Relaxed structures from a DFT study of N on O's site next to Si on Hf's site in HfO2 (P21/c); at a 3-fold site of O

They can include metastable forms, forms that only their symmetry keeps from distorting, and reference structures, such as a clean host or a free molecule. Many lattices were held, and may come from another functional. Learned potentials proposed many of the starting structures, and made any amorphous part.

A supercell with the defect (31 Hf, 1 N, 63 O and 1 Si atoms, charge +3), relaxed in r2SCAN:
96
Lattice="1.7293 0 -10.4475 9.3624 0 5.2101 -5.1136 -10.3633 0.0068" pbc="T T T"
N -0.578 -7.247 -9.647
Hf -2.598 -10.294 -8.81
O -0.92 -6.195 -8.765
O 4.369 -0.741 -8.734
O 1.181 -8.923 -8.049
O 1.032 -3.873 -7.959
O 1.499 -6.591 -7.862
O 1.539 -1.344 -7.713
O -1.681 -9.355 -7.177
O 3.323 -4.335 -7.019
Hf -0.021 -5.421 -6.776
Hf 5.061 -5.381 -6.762
Hf 5.069 -0.194 -6.778
Hf 2.235 -8.008 -6.277
Hf 2.173 -2.82 -6.287
Hf 7.283 -2.801 -6.337
O 3.873 -1.651 -6.055
O 3.94 -6.94 -6.041
O -1.234 -6.844 -5.992
O 0.633 -9.112 -5.374
O 0.614 -3.966 -5.351
O 5.678 -3.901 -5.354
O 6 -9.101 -5.211
O 1.129 -6.452 -5.152
O 6.187 -6.424 -5.13
O 1.107 -1.252 -5.097
O 6.211 -1.261 -5.133
O -2.151 -8.691 -4.456
O 8.021 -3.507 -4.475
O 2.953 -8.66 -4.4
O 2.913 -3.427 -4.413
Hf 9.706 -2.418 -4.164
Hf -0.465 -7.562 -4.147
Hf 4.653 -7.553 -4.103
Hf -0.438 -2.406 -4.142
Hf 4.632 -2.329 -4.136
Hf 6.751 -4.929 -3.754
Hf 1.754 -10.179 -3.706
Hf -3.37 -10.135 -3.669
Hf 1.77 -4.974 -3.707
O 3.487 -6.039 -3.433
O 8.594 -0.89 -3.417
O 3.466 -0.83 -3.375
O -1.706 -6.172 -3.287
O 0.198 -9.023 -2.717
O 5.265 -9.047 -2.683
O 0.181 -3.861 -2.718
O 5.274 -3.827 -2.733
O 0.68 -6.497 -2.491
O 5.771 -6.513 -2.508
O 0.713 -1.327 -2.474
O 5.785 -1.33 -2.515
O 7.642 -4.344 -1.911
O 2.477 -9.534 -1.784
O 2.491 -4.323 -1.798
O -2.584 -9.379 -1.717
Hf 4.221 -5.381 -1.517
Hf -0.867 -5.344 -1.539
Hf 4.224 -0.177 -1.519
Hf 9.306 -0.213 -1.499
Hf 1.366 -7.985 -1.131
Hf 6.426 -7.971 -1.087
Hf 1.356 -2.797 -1.085
Hf 6.459 -2.824 -1.122
O 3.053 -6.91 -0.823
O 3.067 -1.704 -0.821
O 8.166 -1.747 -0.81
O -2.229 -6.707 -0.551
O 4.861 -9.102 -0.082
O -0.205 -3.971 -0.107
O 4.875 -3.891 -0.12
O -0.286 -8.954 -0.017
O 5.351 -6.425 0.108
O 0.205 -1.302 0.127
O 5.391 -1.199 0.081
O 0.236 -6.551 0.19
O 2.059 -8.635 0.815
O 7.221 -3.515 0.75
O 2.074 -3.397 0.836
Hf 3.784 -7.547 1.078
Hf 3.813 -2.344 1.058
Si -0.592 -7.698 1.198
Hf 0.986 -10.209 1.543
Hf 6.009 -4.953 1.514
Hf 0.914 -4.92 1.516
O 2.61 -6.027 1.787
O 7.78 -0.903 1.832
O 4.425 -9.011 2.542
O 4.445 -3.832 2.489
O 4.908 -6.503 2.713
O 4.903 -1.296 2.702
O 6.78 -4.282 3.374
O 1.668 -9.542 3.464
Hf 8.51 -0.247 3.723
Hf 5.52 -7.91 4.081
O 7.287 -1.741 4.399

A supercell with the defect (31 Hf, 1 N, 63 O and 1 Si atoms, charge +3), relaxed in HSE06:
96
Lattice="1.7293 0 -10.4475 9.3624 0 5.2101 -5.1136 -10.3633 0.0068" pbc="T T T"
N -0.567 -7.226 -9.656
Hf -2.603 -10.302 -8.802
O -0.923 -6.202 -8.77
O 4.352 -0.768 -8.706
O 1.199 -8.916 -8.058
O 1.043 -3.875 -7.966
O 1.49 -6.587 -7.861
O 1.529 -1.341 -7.702
O -1.679 -9.353 -7.186
O 3.338 -4.314 -7.039
Hf -0.025 -5.422 -6.779
Hf 5.057 -5.384 -6.762
Hf 5.058 -0.201 -6.77
Hf 2.24 -8.01 -6.276
Hf 2.176 -2.823 -6.285
Hf 7.286 -2.801 -6.338
O 3.924 -6.92 -6.019
O -1.241 -6.836 -5.984
O 3.862 -1.641 -6.032
O 0.645 -9.115 -5.381
O 0.623 -3.967 -5.36
O 5.691 -3.904 -5.361
O 6.026 -9.104 -5.211
O 1.118 -6.456 -5.148
O 6.176 -6.43 -5.125
O 1.095 -1.256 -5.087
O 6.198 -1.266 -5.122
O -2.142 -8.704 -4.47
O 8.029 -3.519 -4.493
O 2.969 -8.682 -4.423
O 2.923 -3.447 -4.43
Hf 9.698 -2.42 -4.163
Hf -0.471 -7.562 -4.148
Hf 4.649 -7.553 -4.102
Hf -0.445 -2.406 -4.142
Hf 4.628 -2.332 -4.133
Hf 6.758 -4.931 -3.759
Hf 1.759 -10.18 -3.706
Hf -3.366 -10.135 -3.668
Hf 1.773 -4.977 -3.708
O 3.473 -6.061 -3.414
O 8.583 -0.91 -3.397
O 3.456 -0.845 -3.358
O -1.713 -6.181 -3.277
O 5.271 -9.052 -2.686
O 0.209 -9.025 -2.724
O 0.19 -3.864 -2.727
O 5.286 -3.831 -2.741
O 0.67 -6.495 -2.486
O 5.76 -6.514 -2.503
O 0.704 -1.325 -2.465
O 5.775 -1.329 -2.507
O 7.651 -4.335 -1.928
O 2.49 -9.515 -1.804
O 2.503 -4.306 -1.819
O -2.572 -9.365 -1.731
Hf 4.217 -5.383 -1.518
Hf -0.869 -5.336 -1.547
Hf 4.221 -0.179 -1.521
Hf 9.3 -0.212 -1.496
Hf 1.369 -7.984 -1.13
Hf 6.431 -7.974 -1.088
Hf 1.363 -2.799 -1.084
Hf 6.464 -2.828 -1.124
O 3.041 -6.893 -0.804
O 3.056 -1.686 -0.802
O 8.152 -1.73 -0.79
O -2.233 -6.691 -0.532
O 4.873 -9.102 -0.085
O -0.192 -3.973 -0.115
O 4.886 -3.889 -0.129
O -0.279 -8.946 -0.022
O 5.341 -6.427 0.114
O 0.191 -1.306 0.136
O 5.379 -1.197 0.09
O 0.244 -6.554 0.197
O 7.23 -3.531 0.732
O 2.075 -8.659 0.794
O 2.089 -3.418 0.815
Hf 3.78 -7.548 1.077
Hf 3.811 -2.341 1.059
Si -0.59 -7.692 1.196
Hf 0.991 -10.207 1.545
Hf 6.014 -4.953 1.512
Hf 0.921 -4.92 1.516
O 2.6 -6.046 1.807
O 7.768 -0.922 1.853
O 4.439 -9.01 2.54
O 4.459 -3.832 2.481
O 4.901 -6.502 2.721
O 4.892 -1.29 2.712
O 1.683 -9.524 3.446
O 6.792 -4.267 3.355
Hf 8.507 -0.252 3.724
Hf 5.529 -7.908 4.08
O 7.274 -1.724 4.419

A supercell with the defect (31 Hf, 1 N, 63 O and 1 Si atoms, charge +3), relaxed in PBEsol:
96
Lattice="1.7293 0 -10.4475 9.3624 0 5.2101 -5.1136 -10.3633 0.0068" pbc="T T T"
N -0.583 -7.234 -9.656
Hf -2.601 -10.294 -8.807
O -0.925 -6.196 -8.768
O 4.365 -0.748 -8.727
O 1.176 -8.929 -8.039
O 1.034 -3.871 -7.957
O 1.502 -6.589 -7.86
O 1.536 -1.346 -7.715
O -1.682 -9.363 -7.17
O 3.327 -4.334 -7.022
Hf -0.018 -5.426 -6.778
Hf 5.064 -5.386 -6.762
Hf 5.07 -0.202 -6.774
Hf 2.234 -8.014 -6.275
Hf 2.171 -2.826 -6.287
Hf 7.282 -2.807 -6.337
O 3.871 -1.656 -6.051
O 3.937 -6.94 -6.037
O -1.234 -6.849 -5.996
O 0.634 -9.115 -5.368
O 5.679 -3.902 -5.353
O 0.614 -3.968 -5.349
O 5.996 -9.106 -5.21
O 1.127 -6.451 -5.154
O 6.187 -6.425 -5.132
O 1.108 -1.251 -5.099
O 6.21 -1.261 -5.134
O -2.152 -8.686 -4.453
O 8.021 -3.504 -4.474
O 2.954 -8.659 -4.399
O 2.915 -3.428 -4.414
Hf 9.708 -2.413 -4.164
Hf -0.463 -7.556 -4.147
Hf 4.655 -7.55 -4.103
Hf -0.434 -2.4 -4.141
Hf 4.634 -2.325 -4.136
Hf 6.748 -4.926 -3.754
Hf 1.75 -10.175 -3.706
Hf -3.373 -10.129 -3.668
Hf 1.769 -4.97 -3.708
O 3.486 -6.039 -3.432
O 8.593 -0.886 -3.416
O 3.464 -0.83 -3.375
O -1.705 -6.167 -3.289
O 0.198 -9.022 -2.716
O 5.267 -9.046 -2.681
O 0.184 -3.859 -2.716
O 5.273 -3.826 -2.73
O 0.68 -6.499 -2.496
O 5.771 -6.514 -2.509
O 0.712 -1.328 -2.477
O 5.785 -1.331 -2.516
O 7.644 -4.347 -1.911
O 2.477 -9.538 -1.782
O 2.494 -4.325 -1.8
O -2.583 -9.38 -1.72
Hf 4.224 -5.386 -1.517
Hf -0.86 -5.346 -1.541
Hf 4.226 -0.183 -1.521
Hf 9.308 -0.217 -1.498
Hf 1.365 -7.989 -1.133
Hf 6.423 -7.977 -1.086
Hf 1.355 -2.802 -1.086
Hf 6.458 -2.83 -1.122
O 3.053 -6.913 -0.823
O 3.064 -1.703 -0.819
O 8.166 -1.75 -0.81
O -2.233 -6.7 -0.552
O 4.86 -9.103 -0.079
O -0.205 -3.967 -0.106
O 4.877 -3.893 -0.118
O -0.284 -8.962 -0.02
O 5.351 -6.424 0.107
O 0.207 -1.302 0.125
O 5.391 -1.201 0.079
O 0.235 -6.541 0.179
O 2.05 -8.623 0.82
O 7.223 -3.512 0.751
O 2.079 -3.399 0.832
Hf 3.786 -7.542 1.08
Hf 3.816 -2.34 1.059
Si -0.59 -7.698 1.197
Hf 0.983 -10.205 1.542
Hf 0.915 -4.914 1.515
Hf 6.009 -4.948 1.514
O 2.609 -6.025 1.788
O 7.782 -0.897 1.831
O 4.422 -9.009 2.543
O 4.447 -3.833 2.49
O 4.908 -6.504 2.71
O 4.903 -1.298 2.701
O 6.784 -4.281 3.374
O 1.667 -9.545 3.463
Hf 8.513 -0.25 3.725
Hf 5.518 -7.915 4.082
O 7.287 -1.741 4.399

A supercell with the defect (31 Hf, 1 N, 63 O and 1 Si atoms, charge +3), relaxed in RPBE:
96
Lattice="1.7293 0 -10.4475 9.3624 0 5.2101 -5.1136 -10.3633 0.0068" pbc="T T T"
N -0.59 -7.266 -9.64
Hf -2.582 -10.281 -8.82
O -0.918 -6.202 -8.763
O 1.154 -8.928 -8.032
O 1.016 -3.868 -7.953
O 1.518 -6.594 -7.868
O 1.559 -1.345 -7.728
O -1.679 -9.356 -7.167
O 3.293 -4.379 -6.982
Hf -0.017 -5.423 -6.775
Hf 5.064 -5.379 -6.763
Hf 5.08 -0.186 -6.788
Hf 2.233 -8.006 -6.277
Hf 2.17 -2.818 -6.29
Hf 7.28 -2.803 -6.335
O 3.971 -6.985 -6.082
O 3.89 -1.673 -6.095
O -1.228 -6.855 -6.002
O 0.618 -9.113 -5.364
O 0.6 -3.969 -5.341
O 5.661 -3.901 -5.347
O 5.979 -9.098 -5.206
O 1.144 -6.446 -5.162
O 6.197 -6.418 -5.135
O 6.226 -1.255 -5.144
O 1.125 -1.245 -5.11
O -2.164 -8.675 -4.436
O 2.925 -8.619 -4.362
O 8.01 -3.487 -4.446
O 2.891 -3.393 -4.383
Hf 9.715 -2.413 -4.167
Hf -0.461 -7.56 -4.147
Hf 4.655 -7.553 -4.104
Hf -0.431 -2.403 -4.143
Hf 4.634 -2.325 -4.14
Hf 1.748 -10.178 -3.707
Hf -3.376 -10.135 -3.669
Hf 1.767 -4.972 -3.707
Hf 6.745 -4.929 -3.747
O 3.512 -5.999 -3.471
O 8.617 -0.853 -3.453
O 3.482 -0.805 -3.402
O -1.702 -6.163 -3.296
O 0.183 -9.02 -2.708
O 5.259 -9.041 -2.679
O 0.166 -3.858 -2.71
O 5.257 -3.821 -2.723
O 0.692 -6.503 -2.502
O 5.782 -6.515 -2.512
O 0.724 -1.332 -2.485
O 5.799 -1.334 -2.526
O 7.628 -4.362 -1.887
O 2.464 -4.362 -1.759
O 2.449 -9.575 -1.742
O -2.601 -9.404 -1.691
Hf -0.864 -5.352 -1.533
Hf 4.223 -5.38 -1.515
Hf 4.226 -0.178 -1.518
Hf 9.312 -0.213 -1.504
Hf 1.362 -7.987 -1.132
Hf 6.42 -7.97 -1.084
Hf 1.349 -2.797 -1.085
Hf 6.456 -2.822 -1.121
O 3.078 -6.951 -0.86
O 3.087 -1.739 -0.856
O 8.195 -1.783 -0.847
O -2.223 -6.729 -0.559
O 4.844 -9.105 -0.074
O -0.22 -3.969 -0.098
O 4.861 -3.894 -0.11
O -0.304 -8.967 -0.015
O 5.362 -6.42 0.103
O 0.223 -1.291 0.113
O 5.408 -1.199 0.07
O 0.231 -6.542 0.173
O 7.205 -3.486 0.781
O 2.017 -8.582 0.862
O 2.045 -3.352 0.879
Hf 3.784 -7.545 1.08
Hf 3.813 -2.343 1.057
Si -0.591 -7.705 1.198
Hf 0.978 -10.209 1.542
Hf 6.005 -4.952 1.518
Hf 0.91 -4.919 1.516
O 2.635 -5.983 1.746
O 2.676 -0.684 1.661
O 7.806 -0.858 1.791
O 4.405 -9.008 2.547
O 4.429 -3.83 2.498
O 4.917 -6.507 2.704
O 4.916 -1.304 2.69
O 6.762 -4.31 3.404
O 1.637 -9.581 3.501
Hf 8.512 -0.241 3.723
Hf 5.514 -7.914 4.084
O 7.311 -1.773 4.364
